Relaxed structures: Pm-3m SrHg(110) on Fm-3m NaCl(110)

1 cell of SrHg(110) on 1 of NaCl(110), with [001] along [1-10]; the film is strained by −0.6% and −0.6% in the plane and +0.6% along its normal. The learned potential PET-MAD placed the film on the substrate, for up to three pairs of terminations. DFT then relaxed up to 6 Å on each side of the interface, with the rest of the substrate held and the rest of the film rigid, and the same atoms of each slab alone.

The interface (10 Cl, 5 Hg, 10 Na and 5 Sr atoms), relaxed in r2SCAN+rVV10:
30
Lattice="3.9255 0 0 0 5.5514 0 0 0 44.8" pbc="T T F"
Cl 1.968 0 6.594
Na 1.958 2.779 6.794
Na 0.006 0.002 8.513
Cl 3.924 2.776 8.607
Cl 1.964 0 10.533
Na 1.959 2.776 10.581
Na 0 0 12.515
Cl 0 2.776 12.515
Cl 1.963 0 14.478
Na 1.963 2.776 14.478
Na 0 0 16.441
Cl 0 2.776 16.441
Cl 1.963 0 18.404
Na 1.963 2.776 18.404
Cl 0.002 2.773 20.381
Na 0.002 5.549 20.37
Na 1.967 2.77 22.342
Cl 1.967 5.546 22.342
Cl 0.007 2.767 24.331
Na 0.004 5.543 24.313
Sr 1.976 2.768 26.772
Hg 0.015 5.542 27.329
Hg 0.016 2.781 29.538
Sr 1.979 0.005 29.844
Hg 0.016 0.006 32.512
Sr 1.979 2.782 32.512
Sr 1.979 0.005 35.273
Hg 0.016 2.784 35.37
Hg 0.008 0.003 37.962
Sr 1.975 2.779 38.149

The strained slab of Pm-3m SrHg(110) alone (5 Hg and 5 Sr atoms), relaxed in r2SCAN+rVV10:
10
Lattice="3.9255 0 0 0 5.5514 0 0 0 25.6" pbc="T T F"
Sr 1.985 2.782 7.205
Hg 0.023 0.007 7.518
Hg 0.023 2.779 9.956
Sr 1.986 0.003 10.111
Sr 1.986 2.774 12.808
Hg 0.023 5.55 12.808
Sr 1.985 5.549 15.569
Hg 0.022 2.777 15.666
Hg 0.015 5.547 18.258
Sr 1.982 2.772 18.445
